Relaxed structures from a DFT study of Cu on W's site in free-standing monolayer 2H-WSe2

They can include metastable forms and reference structures, such as a clean host or a free molecule. Learned potentials proposed many of the starting structures, and made any amorphous part.

A slab (CuSe72W35, charge +1, net moment 4 μB), relaxed in r2SCAN+rVV10:
108
Lattice="19.7951 0 0 -9.8975 17.143 0 0 0 19" pbc="T T F"
Se 6.588 1.902 7.833
Se 9.891 1.906 7.83
Se 13.186 1.908 7.835
Se 16.481 1.918 7.837
Se -1.661 4.818 7.811
Se 1.646 4.813 7.811
Se 4.941 4.754 7.833
Se 8.241 4.757 7.836
Se 11.539 4.761 7.833
Se 14.836 4.773 7.833
Se -3.304 7.632 7.831
Se 0 7.641 7.834
Se 3.303 7.628 7.835
Se 6.596 7.613 7.83
Se 9.893 7.612 7.834
Se 13.192 7.616 7.832
Se -4.94 10.465 7.831
Se -1.642 10.481 7.831
Se 1.655 10.484 7.83
Se 4.953 10.476 7.834
Se 8.246 10.465 7.835
Se 11.552 10.461 7.833
Se -6.555 13.295 7.81
Se -3.28 13.323 7.834
Se 0.01 13.334 7.83
Se 3.304 13.336 7.839
Se 6.588 13.327 7.815
Se 9.902 13.313 7.837
Se -4.906 16.162 7.811
Se -1.639 16.19 7.835
Se 1.652 16.194 7.834
Se 4.938 16.185 7.815
Se 3.258 1.881 7.857
Se -0.029 1.976 7.874
Se -8.2 16.129 7.874
Se 8.282 16.209 7.913
W 9.902 0.006 9.5
W 13.2 -0.001 9.501
W 16.427 0.014 9.501
Cu 0.174 0.102 9.501
W 4.934 2.849 9.499
W 8.24 2.85 9.499
W 11.535 2.858 9.5
W 14.831 2.869 9.501
W 1.628 2.956 9.499
W 18.082 2.959 9.5
W -3.307 5.734 9.5
W -0.002 5.735 9.499
W 3.297 5.718 9.499
W 6.588 5.711 9.499
W 9.891 5.711 9.5
W 13.189 5.717 9.5
W -1.653 8.582 9.5
W 1.654 8.585 9.5
W 4.956 8.572 9.5
W 8.242 8.561 9.5
W 11.546 8.563 9.5
W 14.843 8.569 9.5
W -6.585 11.412 9.5
W -3.291 11.42 9.5
W 0.008 11.433 9.5
W 3.304 11.427 9.5
W 6.599 11.431 9.501
W 9.901 11.409 9.501
W 8.225 14.219 9.501
W 11.605 14.18 9.5
W -4.932 14.273 9.5
W -1.635 14.282 9.5
W 1.651 14.29 9.5
W 4.961 14.293 9.501
W -6.524 17.075 9.499
W -3.297 17.139 9.499
Se 3.258 1.881 11.141
Se -0.028 1.977 11.126
Se -8.2 16.13 11.125
Se 8.283 16.21 11.088
Se 6.587 1.902 11.165
Se 9.891 1.906 11.169
Se 13.185 1.909 11.166
Se 16.481 1.919 11.165
Se -1.661 4.819 11.189
Se 1.646 4.813 11.188
Se 4.941 4.753 11.165
Se 8.24 4.757 11.164
Se 11.539 4.761 11.167
Se 14.836 4.773 11.167
Se -3.304 7.632 11.169
Se 0.001 7.64 11.165
Se 3.303 7.628 11.164
Se 6.596 7.612 11.169
Se 9.893 7.612 11.167
Se 13.192 7.616 11.169
Se -4.939 10.465 11.169
Se -1.642 10.48 11.168
Se 1.655 10.484 11.169
Se 4.953 10.476 11.166
Se 8.246 10.464 11.166
Se 11.552 10.461 11.167
Se -6.554 13.295 11.19
Se -3.28 13.323 11.165
Se 0.009 13.334 11.169
Se 3.303 13.336 11.162
Se 6.588 13.327 11.187
Se 9.903 13.313 11.164
Se -4.906 16.162 11.187
Se -1.64 16.19 11.164
Se 1.651 16.194 11.167
Se 4.938 16.185 11.187

A slab (CuSe72W35, charge +1, net moment 2 μB), relaxed in r2SCAN+rVV10:
108
Lattice="19.7951 0 0 -9.8975 17.143 0 0 0 19" pbc="T T F"
Se 6.588 1.902 7.834
Se 9.892 1.905 7.83
Se 13.187 1.907 7.834
Se 16.484 1.919 7.835
Se -1.659 4.818 7.812
Se 1.649 4.82 7.808
Se 4.942 4.754 7.833
Se 8.241 4.757 7.835
Se 11.54 4.761 7.833
Se 14.837 4.771 7.834
Se -3.304 7.632 7.831
Se 0 7.643 7.834
Se 3.304 7.63 7.835
Se 6.596 7.612 7.83
Se 9.894 7.611 7.833
Se 13.193 7.615 7.831
Se -4.941 10.465 7.832
Se -1.642 10.481 7.831
Se 1.655 10.485 7.83
Se 4.951 10.475 7.833
Se 8.244 10.462 7.833
Se 11.55 10.46 7.834
Se -6.553 13.295 7.808
Se -3.28 13.323 7.835
Se 0.01 13.335 7.83
Se 3.303 13.336 7.838
Se 6.584 13.322 7.811
Se 9.904 13.312 7.837
Se -4.905 16.162 7.809
Se -1.639 16.19 7.835
Se 1.653 16.194 7.833
Se 4.941 16.184 7.816
Se 3.258 1.88 7.86
Se -0.023 1.986 7.87
Se -8.198 16.127 7.875
Se 8.294 16.209 7.926
W 9.903 0.006 9.5
W 13.2 -0.001 9.501
W 16.432 0.014 9.5
Cu 0.202 0.134 9.5
W 8.241 2.849 9.499
W 4.935 2.851 9.499
W 11.537 2.857 9.5
W 14.833 2.866 9.5
W 1.626 2.966 9.499
W 18.081 2.957 9.5
W -3.306 5.734 9.5
W 0.001 5.737 9.5
W 3.298 5.721 9.499
W 6.589 5.71 9.499
W 9.892 5.709 9.5
W 13.189 5.717 9.5
W -1.653 8.583 9.5
W 1.654 8.586 9.5
W 4.956 8.572 9.5
W 8.243 8.56 9.5
W 11.547 8.561 9.5
W 14.842 8.568 9.5
W -6.585 11.414 9.5
W -3.292 11.42 9.5
W 0.007 11.433 9.5
W 3.303 11.428 9.5
W 6.599 11.429 9.5
W 9.897 11.407 9.5
W 8.217 14.212 9.501
W 11.607 14.17 9.5
W -4.933 14.275 9.5
W -1.635 14.283 9.5
W 1.651 14.29 9.5
W 4.961 14.29 9.5
W -6.519 17.072 9.5
W -3.296 17.138 9.499
Se 3.258 1.881 11.139
Se -0.022 1.988 11.13
Se -8.196 16.13 11.125
Se 8.297 16.209 11.072
Se 6.588 1.902 11.165
Se 9.892 1.905 11.169
Se 13.187 1.907 11.166
Se 16.484 1.919 11.166
Se -1.659 4.819 11.188
Se 1.649 4.819 11.19
Se 4.942 4.754 11.166
Se 8.241 4.757 11.164
Se 11.54 4.761 11.166
Se 14.837 4.772 11.167
Se -3.304 7.632 11.169
Se 0 7.642 11.165
Se 3.304 7.63 11.164
Se 6.596 7.612 11.169
Se 9.894 7.611 11.166
Se 13.193 7.615 11.169
Se -4.94 10.465 11.168
Se -1.642 10.481 11.169
Se 1.655 10.485 11.169
Se 4.951 10.475 11.166
Se 8.244 10.462 11.167
Se 11.551 10.46 11.166
Se -6.553 13.295 11.192
Se -3.28 13.323 11.164
Se 0.009 13.335 11.169
Se 3.302 13.335 11.162
Se 6.584 13.322 11.189
Se 9.905 13.311 11.164
Se -4.904 16.162 11.19
Se -1.639 16.19 11.164
Se 1.652 16.194 11.167
Se 4.941 16.184 11.185

A slab (CuSe72W35, charge +2, net moment 1 μB), relaxed in HSE06:
108
Lattice="19.7233 0 0 -9.8616 17.0809 0 0 0 19" pbc="T T F"
Se 8.01 16.012 7.684
Se 13.138 1.906 7.846
Se 16.475 1.913 7.85
Se 8.22 10.425 7.846
Se 6.495 13.206 7.781
Se 3.244 13.26 7.842
Se 9.894 13.312 7.85
Se 4.823 16.103 7.781
Se 6.563 1.904 7.91
Se 9.85 1.904 7.871
Se 4.93 4.732 7.91
Se 8.214 4.743 7.884
Se 11.503 4.749 7.868
Se -1.629 4.798 7.874
Se 1.652 4.766 7.912
Se 14.796 4.754 7.863
Se -3.287 7.599 7.88
Se 0.003 7.598 7.896
Se 3.288 7.586 7.889
Se 6.574 7.579 7.872
Se 9.864 7.588 7.868
Se 13.15 7.592 7.862
Se -4.925 10.435 7.88
Se -1.645 10.437 7.877
Se 1.63 10.428 7.87
Se 4.913 10.41 7.858
Se 11.515 10.437 7.863
Se -6.52 13.271 7.874
Se -3.28 13.285 7.896
Se -0.016 13.279 7.87
Se -4.908 16.129 7.912
Se -1.648 16.136 7.889
Se 1.61 16.13 7.857
Se -0.003 1.892 8.048
Se 3.258 1.881 7.99
Se -8.224 16.133 8.048
W 8.115 14.189 9.403
W 6.483 17.015 9.404
W 9.861 0.01 9.539
W 13.132 0.001 9.503
W 11.506 2.845 9.526
W 14.791 2.842 9.506
W -3.288 5.697 9.543
W 9.865 5.696 9.535
W 13.153 5.698 9.529
W 4.939 8.535 9.539
W 8.217 8.542 9.526
W 11.511 8.542 9.529
W 14.783 8.535 9.538
W -1.647 8.551 9.549
W -6.572 11.386 9.543
W -3.28 11.379 9.549
W -0.003 11.386 9.541
W 3.277 11.378 9.523
W 6.566 11.372 9.504
W 9.857 11.389 9.506
W 1.631 14.23 9.523
W 4.908 14.221 9.473
W 6.592 0.002 9.574
W 8.225 2.849 9.554
W 4.939 2.852 9.597
W -1.655 2.96 9.569
W 1.651 2.952 9.644
W 0.004 5.71 9.575
W 3.298 5.707 9.573
W 6.579 5.699 9.554
W 1.649 8.55 9.551
W -8.126 14.167 9.569
W -4.914 14.229 9.575
W -1.633 14.234 9.552
W -6.479 17.035 9.645
Cu 0.342 0.198 9.811
Se 8.245 16.148 10.979
Se 16.449 1.838 11.13
Se 6.55 13.284 11.146
Se 9.816 13.327 11.13
Se 4.917 16.112 11.146
Se 6.603 1.904 11.239
Se 9.878 1.903 11.208
Se 13.157 1.892 11.178
Se 11.511 4.744 11.192
Se 14.786 4.727 11.189
Se 4.951 4.766 11.239
Se 8.233 4.754 11.212
Se -3.299 7.599 11.205
Se -0.001 7.624 11.221
Se 3.302 7.62 11.22
Se 6.587 7.604 11.208
Se 9.864 7.597 11.192
Se 13.142 7.588 11.201
Se -4.93 10.424 11.205
Se -1.639 10.441 11.216
Se 4.932 10.444 11.187
Se 8.217 10.448 11.178
Se 11.487 10.442 11.189
Se 1.648 10.45 11.207
Se -3.26 13.268 11.221
Se 0.012 13.283 11.207
Se 3.289 13.286 11.171
Se -1.612 16.13 11.22
Se 1.649 16.131 11.186
Se 3.302 1.907 11.278
Se -0.003 2.078 11.316
Se -1.663 4.811 11.254
Se 1.665 4.843 11.279
Se -6.527 13.235 11.254
Se -8.064 16.039 11.315
Se -4.835 16.101 11.28

A slab (CuSe72W35, charge +2, net moment 3 μB), relaxed in HSE06:
108
Lattice="19.7233 0 0 -9.8616 17.0809 0 0 0 19" pbc="T T F"
Se 6.57 1.899 7.835
Se 9.862 1.899 7.83
Se 13.153 1.899 7.835
Se 4.931 4.743 7.835
Se 8.218 4.739 7.837
Se 11.506 4.74 7.837
Se 14.792 4.743 7.835
Se -1.65 4.825 7.808
Se 1.651 4.825 7.807
Se -3.295 7.608 7.836
Se 0 7.626 7.836
Se 3.295 7.609 7.836
Se 6.576 7.583 7.831
Se 9.862 7.579 7.834
Se 13.147 7.583 7.831
Se -4.929 10.432 7.833
Se -1.643 10.449 7.832
Se 1.644 10.449 7.832
Se 4.929 10.432 7.833
Se 8.213 10.416 7.835
Se 11.51 10.416 7.835
Se 9.862 13.246 7.835
Se -6.548 13.256 7.815
Se -3.281 13.281 7.839
Se 0 13.289 7.831
Se 3.281 13.281 7.839
Se 6.548 13.256 7.815
Se -4.901 16.11 7.81
Se -1.641 16.135 7.838
Se 1.642 16.135 7.839
Se 4.901 16.11 7.81
Se 3.256 1.887 7.858
Se 16.467 1.887 7.858
Se 0 2.026 7.868
Se -8.21 16.097 7.895
Se 8.21 16.098 7.897
W 6.565 0.001 9.499
W 9.861 0.01 9.499
W 13.158 0.001 9.499
Cu 0.002 0.156 9.499
W 4.927 2.846 9.499
W 8.218 2.839 9.499
W 11.505 2.839 9.499
W 14.796 2.846 9.5
W -1.654 2.984 9.501
W 1.654 2.984 9.5
W -3.291 5.708 9.5
W 0 5.727 9.5
W 3.291 5.708 9.5
W 6.57 5.691 9.499
W 9.862 5.687 9.499
W 13.153 5.691 9.499
W 4.941 8.54 9.499
W 8.216 8.524 9.499
W 11.507 8.524 9.499
W 14.783 8.54 9.499
W -1.649 8.56 9.5
W 1.649 8.56 9.499
W -6.568 11.375 9.499
W -3.288 11.383 9.499
W 0 11.396 9.499
W 3.288 11.383 9.499
W 6.568 11.375 9.499
W 9.862 11.356 9.499
W 8.186 14.135 9.499
W 11.538 14.135 9.499
W -4.93 14.233 9.499
W -1.638 14.234 9.499
W 1.638 14.234 9.499
W 4.93 14.233 9.499
W -6.503 17.027 9.499
W 6.502 17.026 9.5
Se 3.257 1.887 11.141
Se 16.467 1.887 11.142
Se 0 2.028 11.136
Se -8.212 16.099 11.101
Se 8.211 16.099 11.1
Se 6.57 1.899 11.163
Se 9.861 1.899 11.168
Se 13.153 1.899 11.164
Se 4.932 4.743 11.164
Se 8.218 4.739 11.161
Se 11.506 4.739 11.161
Se 14.791 4.743 11.164
Se -1.651 4.826 11.193
Se 1.651 4.825 11.192
Se -3.295 7.609 11.163
Se 0 7.626 11.163
Se 3.295 7.609 11.163
Se 6.576 7.583 11.167
Se 9.862 7.579 11.164
Se 13.147 7.583 11.167
Se -4.929 10.432 11.166
Se -1.643 10.45 11.167
Se 1.643 10.45 11.167
Se 4.929 10.432 11.166
Se 8.213 10.416 11.164
Se 11.51 10.416 11.164
Se 9.862 13.246 11.164
Se -6.548 13.257 11.184
Se -3.281 13.281 11.16
Se 0 13.289 11.167
Se 3.281 13.281 11.16
Se 6.549 13.256 11.184
Se -4.901 16.11 11.188
Se -1.641 16.135 11.159
Se 1.641 16.135 11.159
Se 4.9 16.11 11.189

A slab (CuSe72W35, charge +2, net moment 1 μB), relaxed in HSE06:
108
Lattice="19.7233 0 0 -9.8616 17.0809 0 0 0 19" pbc="T T F"
Se 6.569 1.898 7.836
Se 9.862 1.898 7.83
Se 13.155 1.898 7.835
Se 4.932 4.743 7.835
Se 8.218 4.738 7.838
Se 11.506 4.738 7.838
Se 14.793 4.743 7.835
Se -1.651 4.83 7.806
Se 1.652 4.83 7.807
Se -3.295 7.61 7.836
Se 0 7.629 7.836
Se 3.296 7.61 7.836
Se 6.576 7.582 7.831
Se 9.862 7.577 7.834
Se 13.148 7.582 7.831
Se -4.929 10.431 7.833
Se 4.929 10.431 7.833
Se 8.213 10.413 7.835
Se 11.511 10.414 7.835
Se -1.643 10.451 7.832
Se 1.643 10.45 7.832
Se 9.862 13.242 7.835
Se -6.546 13.255 7.811
Se -3.281 13.281 7.839
Se 0 13.289 7.831
Se 3.281 13.281 7.839
Se 6.546 13.253 7.812
Se -4.902 16.11 7.809
Se -1.641 16.135 7.839
Se 1.642 16.135 7.839
Se 4.903 16.11 7.809
Se 3.253 1.887 7.86
Se 16.472 1.886 7.86
Se 0.001 2.04 7.862
Se -8.217 16.098 7.904
Se 8.216 16.096 7.903
W 6.564 -0.001 9.499
W 9.862 0.01 9.499
W 13.16 0 9.499
Cu -0.016 0.19 9.501
W 4.926 2.846 9.5
W 8.219 2.838 9.5
W 11.506 2.838 9.499
W 14.798 2.846 9.5
W -1.65 2.992 9.501
W 1.652 2.992 9.5
W -3.291 5.71 9.5
W 0 5.73 9.5
W 3.293 5.71 9.5
W 6.571 5.69 9.5
W 9.862 5.685 9.5
W 13.154 5.69 9.499
W 4.941 8.54 9.5
W 8.216 8.522 9.5
W 11.508 8.522 9.499
W 14.782 8.54 9.499
W -1.649 8.561 9.5
W 1.65 8.561 9.5
W -6.568 11.375 9.499
W -3.288 11.383 9.499
W 0 11.396 9.499
W 3.288 11.382 9.499
W 6.568 11.374 9.499
W 9.861 11.352 9.499
W 8.181 14.124 9.5
W 11.542 14.125 9.499
W -4.932 14.234 9.499
W -1.638 14.235 9.499
W 1.638 14.235 9.499
W 4.932 14.233 9.499
W -6.502 17.023 9.5
W 6.503 17.022 9.499
Se 3.253 1.886 11.14
Se 16.471 1.886 11.14
Se 0.001 2.041 11.14
Se -8.218 16.099 11.093
Se 8.215 16.095 11.096
Se 6.57 1.898 11.164
Se 9.862 1.898 11.169
Se 13.155 1.898 11.164
Se 4.932 4.743 11.165
Se 8.218 4.738 11.162
Se 11.506 4.738 11.161
Se 14.792 4.743 11.164
Se -1.651 4.831 11.194
Se 1.652 4.831 11.194
Se -3.295 7.61 11.163
Se 0 7.629 11.163
Se 3.296 7.61 11.164
Se 6.576 7.582 11.168
Se 9.862 7.577 11.165
Se 13.148 7.582 11.168
Se -4.929 10.432 11.166
Se 4.929 10.431 11.166
Se 8.213 10.413 11.164
Se 11.511 10.414 11.164
Se -1.643 10.451 11.167
Se 1.643 10.451 11.167
Se 9.862 13.242 11.163
Se -6.547 13.255 11.187
Se -3.281 13.281 11.159
Se 0 13.29 11.168
Se 3.281 13.281 11.159
Se 6.546 13.253 11.187
Se -4.902 16.109 11.19
Se -1.641 16.135 11.16
Se 1.642 16.135 11.16
Se 4.902 16.109 11.19

A slab (CuSe72W35, charge +1, net moment 2 μB), relaxed in HSE06:
108
Lattice="19.7233 0 0 -9.8616 17.0809 0 0 0 19" pbc="T T F"
Se 8.068 16.02 7.709
Se 13.146 1.898 7.84
Se 16.488 1.908 7.845
Se 8.215 10.413 7.847
Se 6.526 13.221 7.802
Se 3.256 13.265 7.84
Se 9.888 13.261 7.843
Se 4.846 16.102 7.791
Se 6.559 1.899 7.9
Se 9.853 1.898 7.867
Se 4.928 4.732 7.899
Se 8.214 4.737 7.877
Se 11.506 4.741 7.861
Se 14.801 4.747 7.854
Se -1.629 4.815 7.861
Se 1.658 4.793 7.893
Se -3.288 7.607 7.866
Se 0.004 7.614 7.881
Se 3.291 7.598 7.879
Se 6.574 7.576 7.868
Se 9.864 7.579 7.86
Se 13.152 7.586 7.856
Se -4.927 10.438 7.866
Se -1.647 10.446 7.868
Se 1.634 10.438 7.864
Se 4.917 10.417 7.851
Se 11.517 10.424 7.859
Se -6.549 13.28 7.873
Se -3.289 13.288 7.885
Se -0.014 13.284 7.864
Se -4.922 16.128 7.897
Se -1.653 16.135 7.883
Se 1.618 16.128 7.854
Se 3.25 1.883 7.97
Se 0.011 1.966 7.987
Se -8.259 16.141 8.016
W 8.178 14.167 9.433
W 6.533 16.999 9.402
W 9.861 0.004 9.532
W 13.138 -0.001 9.5
W 8.222 2.843 9.545
W 11.512 2.839 9.519
W 14.801 2.833 9.497
W -1.644 2.969 9.548
W -3.287 5.709 9.528
W 6.577 5.692 9.545
W 9.866 5.688 9.528
W 13.157 5.689 9.519
W 4.938 8.542 9.532
W 8.22 8.529 9.522
W 11.51 8.528 9.522
W 14.786 8.54 9.526
W -1.648 8.557 9.536
W 1.649 8.557 9.54
W -6.567 11.378 9.533
W -3.287 11.383 9.537
W -0.003 11.392 9.532
W 3.283 11.382 9.518
W 6.561 11.363 9.504
W 9.858 11.366 9.51
W -1.639 14.233 9.541
W 1.636 14.229 9.517
W 4.912 14.221 9.477
W 6.579 0 9.562
W 4.933 2.849 9.581
W 1.646 2.973 9.615
W 0.007 5.731 9.557
W 3.3 5.719 9.56
W 11.536 14.15 9.563
W -4.923 14.232 9.56
W -6.513 17.024 9.613
Cu 0.327 0.264 9.757
Se 8.281 16.146 10.993
Se 16.47 1.841 11.116
Se 6.561 13.279 11.145
Se 4.937 16.117 11.138
Se 3.284 1.9 11.246
Se 6.592 1.9 11.225
Se 9.879 1.898 11.197
Se 13.166 1.889 11.171
Se 8.231 4.746 11.201
Se 11.516 4.737 11.183
Se 14.795 4.722 11.175
Se -1.66 4.824 11.23
Se 4.945 4.761 11.225
Se -3.298 7.605 11.193
Se -0.002 7.634 11.208
Se 3.301 7.626 11.209
Se 6.584 7.597 11.198
Se 9.866 7.586 11.187
Se 13.148 7.581 11.188
Se -4.931 10.427 11.197
Se -1.643 10.447 11.201
Se 4.931 10.443 11.186
Se 8.211 10.429 11.176
Se 11.499 10.424 11.183
Se 1.647 10.456 11.196
Se -6.547 13.242 11.232
Se -3.272 13.272 11.208
Se 0.009 13.286 11.197
Se 3.292 13.287 11.169
Se 9.82 13.268 11.16
Se -1.622 16.129 11.208
Se 1.652 16.129 11.179
Se 0.001 2.103 11.291
Se 1.665 4.856 11.26
Se -8.127 16.05 11.27
Se -4.867 16.104 11.259

A slab (CuSe72W35, charge +1), relaxed in HSE06:
108
Lattice="19.7233 0 0 -9.8616 17.0809 0 0 0 19" pbc="T T F"
Se 0.001 2.108 7.621
Se -1.672 4.831 7.731
Se 1.673 4.83 7.733
Se 3.296 1.851 7.791
Se 6.587 1.888 7.814
Se 9.861 1.898 7.818
Se 13.133 1.888 7.811
Se 16.424 1.857 7.781
Se 4.946 4.749 7.796
Se 8.224 4.75 7.82
Se 11.498 4.75 7.819
Se 14.776 4.751 7.793
Se -3.302 7.618 7.803
Se 0.001 7.632 7.785
Se 3.303 7.617 7.804
Se 6.59 7.606 7.829
Se 9.862 7.609 7.844
Se 13.134 7.607 7.829
Se -4.939 10.446 7.847
Se 4.94 10.446 7.846
Se -1.646 10.451 7.822
Se 1.647 10.451 7.822
Se 0 13.284 7.831
Se -4.879 16.09 7.845
Se -1.633 16.124 7.832
Se 1.632 16.125 7.831
Se 4.875 16.091 7.838
Se 8.238 10.467 7.882
Se 11.487 10.467 7.883
Se -6.581 13.288 7.904
Se -3.285 13.278 7.853
Se 3.286 13.278 7.851
Se 6.583 13.29 7.9
Se 9.864 13.364 8.011
Se -8.24 16.174 8.069
Se 8.24 16.182 8.065
W -1.635 2.915 9.34
W 1.631 2.916 9.344
W 14.791 2.846 9.449
W -3.295 5.705 9.446
W 0.001 5.711 9.413
W 3.295 5.705 9.448
W 6.595 0.001 9.497
W 9.862 0.007 9.491
W 13.128 0.002 9.494
W 4.93 2.846 9.454
W 8.219 2.847 9.481
W 11.503 2.847 9.48
W 6.574 5.695 9.477
W 9.861 5.696 9.489
W 13.149 5.696 9.475
W -1.644 8.544 9.468
W 1.645 8.544 9.468
W 4.934 8.536 9.49
W 8.218 8.543 9.515
W 11.506 8.543 9.515
W 14.79 8.536 9.49
W -6.561 11.37 9.539
W -3.279 11.376 9.506
W 0.001 11.384 9.491
W 3.28 11.377 9.504
W 6.563 11.372 9.537
W -4.905 14.218 9.544
W -1.632 14.229 9.502
W 1.633 14.23 9.501
W 4.907 14.219 9.54
W -6.469 17.041 9.524
W 6.468 17.045 9.51
W 9.862 11.395 9.582
W -8.125 14.214 9.667
W 8.128 14.216 9.664
Cu 9.873 16.641 9.91
Se -0.002 1.806 10.912
Se 3.233 1.917 11.081
Se 6.565 1.915 11.141
Se 9.862 1.908 11.149
Se 13.159 1.916 11.139
Se 16.489 1.917 11.073
Se -1.63 4.741 11.074
Se 1.629 4.743 11.077
Se 4.92 4.738 11.123
Se 8.214 4.744 11.144
Se 11.51 4.744 11.143
Se 14.803 4.737 11.12
Se -3.278 7.577 11.133
Se 0 7.575 11.114
Se 3.278 7.579 11.133
Se 6.566 7.576 11.158
Se 9.862 7.578 11.168
Se 13.157 7.575 11.158
Se -4.904 10.405 11.176
Se -1.632 10.418 11.154
Se 1.633 10.419 11.154
Se 4.905 10.408 11.175
Se 8.203 10.415 11.206
Se 11.52 10.414 11.207
Se 6.48 13.211 11.248
Se -3.247 13.264 11.181
Se 0.001 13.274 11.165
Se 3.25 13.266 11.179
Se -4.854 16.124 11.205
Se -1.626 16.136 11.16
Se 1.627 16.136 11.159
Se 4.86 16.127 11.2
Se -6.478 13.208 11.251
Se 9.862 13.276 11.281
Se -7.968 16.019 11.379
Se 7.982 16.027 11.362

A slab (CuSe72W35, charge +1, net moment 4 μB), relaxed in HSE06:
108
Lattice="19.7233 0 0 -9.8616 17.0809 0 0 0 19" pbc="T T F"
Se 6.561 1.894 7.837
Se 9.853 1.898 7.834
Se 13.135 1.901 7.838
Se 16.417 1.912 7.843
Se 4.921 4.736 7.837
Se 8.209 4.739 7.839
Se 11.496 4.744 7.837
Se -1.658 4.805 7.815
Se 1.639 4.8 7.815
Se 14.78 4.756 7.837
Se -3.293 7.606 7.834
Se -0.001 7.614 7.838
Se 3.29 7.601 7.839
Se 6.57 7.584 7.834
Se 9.856 7.584 7.836
Se 13.143 7.588 7.835
Se -4.922 10.426 7.834
Se -1.636 10.443 7.834
Se 1.649 10.446 7.834
Se 4.933 10.438 7.837
Se 8.214 10.425 7.838
Se 11.509 10.422 7.836
Se -6.529 13.243 7.814
Se -3.268 13.273 7.837
Se 0.009 13.286 7.833
Se 3.291 13.288 7.842
Se 6.562 13.278 7.817
Se 9.865 13.261 7.842
Se -4.886 16.101 7.814
Se -1.634 16.13 7.838
Se 1.644 16.135 7.837
Se 4.918 16.125 7.818
Se 3.243 1.872 7.864
Se -0.033 1.98 7.873
Se -8.163 16.061 7.871
Se 8.247 16.149 7.915
W 9.864 0.005 9.499
W 13.149 -0.002 9.5
W 16.364 0.011 9.501
Cu 0.208 0.12 9.5
W 4.916 2.838 9.5
W 8.207 2.839 9.499
W 11.491 2.847 9.5
W 1.613 2.95 9.5
W 14.773 2.86 9.501
W 18.016 2.951 9.501
W -3.297 5.716 9.5
W -0.003 5.717 9.5
W 3.283 5.699 9.5
W 6.562 5.689 9.5
W 9.853 5.689 9.499
W 13.139 5.696 9.5
W 4.937 8.541 9.5
W 8.211 8.529 9.5
W 11.503 8.531 9.5
W 14.788 8.538 9.5
W -1.648 8.552 9.5
W 1.646 8.554 9.5
W -6.56 11.368 9.5
W -3.28 11.378 9.499
W 0.007 11.391 9.5
W 3.291 11.386 9.5
W 6.574 11.389 9.5
W 9.863 11.364 9.5
W 11.564 14.126 9.5
W -4.912 14.22 9.5
W -1.63 14.23 9.499
W 1.644 14.238 9.5
W 4.942 14.241 9.5
W 8.192 14.166 9.501
W -6.501 17.003 9.5
W -3.285 17.075 9.499
Se 3.243 1.872 11.135
Se -0.033 1.982 11.13
Se -8.164 16.063 11.127
Se 8.248 16.149 11.087
Se 6.561 1.894 11.162
Se 9.852 1.898 11.165
Se 13.134 1.901 11.162
Se 16.417 1.913 11.159
Se 4.921 4.736 11.163
Se 8.209 4.739 11.16
Se 11.495 4.744 11.163
Se -1.658 4.806 11.186
Se 1.64 4.8 11.185
Se 14.78 4.757 11.164
Se -3.293 7.606 11.166
Se -0.001 7.615 11.162
Se 3.29 7.602 11.161
Se 6.57 7.584 11.165
Se 9.856 7.584 11.163
Se 13.143 7.588 11.165
Se -4.921 10.426 11.165
Se -1.636 10.443 11.165
Se 1.648 10.446 11.166
Se 4.933 10.438 11.163
Se 8.214 10.425 11.162
Se 11.509 10.421 11.163
Se -6.529 13.243 11.186
Se -3.268 13.273 11.162
Se 0.009 13.286 11.165
Se 3.29 13.287 11.158
Se 6.562 13.277 11.183
Se 9.865 13.261 11.159
Se -4.885 16.101 11.185
Se -1.634 16.13 11.16
Se 1.643 16.135 11.163
Se 4.917 16.125 11.184
